Relaxed crystal structures

CsClF2 (P4/mmm), relaxed in r2SCAN:
{"group": "P4/mmm", "cell": {"a": 4.007, "c": 6.348}, "sites": [["Cs", "1a", 0, 0, 0], ["Cl", "1d", 0.5, 0.5, 0.5], ["F", "2h", 0.5, 0.5, 0.2044]]}

CsIClF (R3m), relaxed in r2SCAN:
{"group": "R3m", "cell": {"a": 6.376, "c": 11.224}, "sites": [["Cs", "3a", 0, 0, 0], ["F", "3a", 0, 0, 0.2703], ["I", "3a", 0, 0, 0.4576], ["Cl", "3a", 0, 0, 0.6841]]}

CsIClF (Cm), relaxed in r2SCAN:
{"group": "Cm", "cell": {"a": 8.884, "b": 6.597, "c": 4.712, "beta": 102.84}, "sites": [["Cs", "2a", 0, 0, 0], ["I", "2a", 0.4219, 0, 0.4819], ["Cl", "2a", 0.6794, 0, 0.3336], ["F", "2a", 0.2053, 0, 0.5975]]}

CsIClF (P4mm), relaxed in r2SCAN:
{"group": "P4mm", "cell": {"a": 4.279, "c": 7.607}, "sites": [["Cs", "1a", 0, 0, 0], ["F", "1b", 0.5, 0.5, 0.1026], ["I", "1b", 0.5, 0.5, 0.392], ["Cl", "1b", 0.5, 0.5, 0.7191]]}

CsBrClF (P4mm), relaxed in r2SCAN:
{"group": "P4mm", "cell": {"a": 4.211, "c": 7.269}, "sites": [["Cs", "1a", 0, 0, 0], ["F", "1b", 0.5, 0.5, 0.0777], ["Br", "1b", 0.5, 0.5, 0.3739], ["Cl", "1b", 0.5, 0.5, 0.6869]]}

CsBrClF (Cm), relaxed in r2SCAN:
{"group": "Cm", "cell": {"a": 8.336, "b": 6.261, "c": 4.805, "beta": 107.37}, "sites": [["Cs", "2a", 0, 0, 0], ["Br", "2a", 0.4351, 0, 0.4992], ["Cl", "2a", 0.669, 0, 0.3181], ["F", "2a", 0.2349, 0, 0.6508]]}

RbSnCl2F (Cm), relaxed in r2SCAN:
{"group": "Cm", "cell": {"a": 8.258, "b": 9.148, "c": 4.52, "beta": 123.77}, "sites": [["Sn", "2a", 0, 0, 0], ["Rb", "2a", 0.4873, 0, 0.9676], ["Cl", "4b", 0.2576, 0.1993, 0.2295], ["F", "2a", 0.0702, 0, 0.5276]]}

CsIClF (P21/m), relaxed in r2SCAN:
{"group": "P2_1/m", "cell": {"a": 9.363, "b": 5.203, "c": 6.406, "beta": 99.88}, "sites": [["Cs", "2e", 0.7911, 0.25, 0.0426], ["F", "2e", 0.1103, 0.25, 0.1364], ["I", "2e", 0.2512, 0.25, 0.4413], ["Cl", "2e", 0.4161, 0.25, 0.7937]]}

SnClF (P4/nmm), relaxed in PBEsol:
{"group": "P4/nmm", "origin": 2, "cell": {"a": 3.971, "c": 7.239}, "sites": [["Sn", "2c", 0.25, 0.25, 0.2042], ["Cl", "2c", 0.25, 0.25, 0.6511], ["F", "2a", 0.75, 0.25, 0]]}

SnClF (Aem2), relaxed in r2SCAN:
{"group": "Aem2", "cell": {"a": 7.382, "b": 5.83, "c": 6.24}, "sites": [["Sn", "4c", 0.1935, 0.25, 0], ["Cl", "4c", 0.3353, 0.25, 0.3774], ["F", "4a", 0, 0, 0.1398]]}
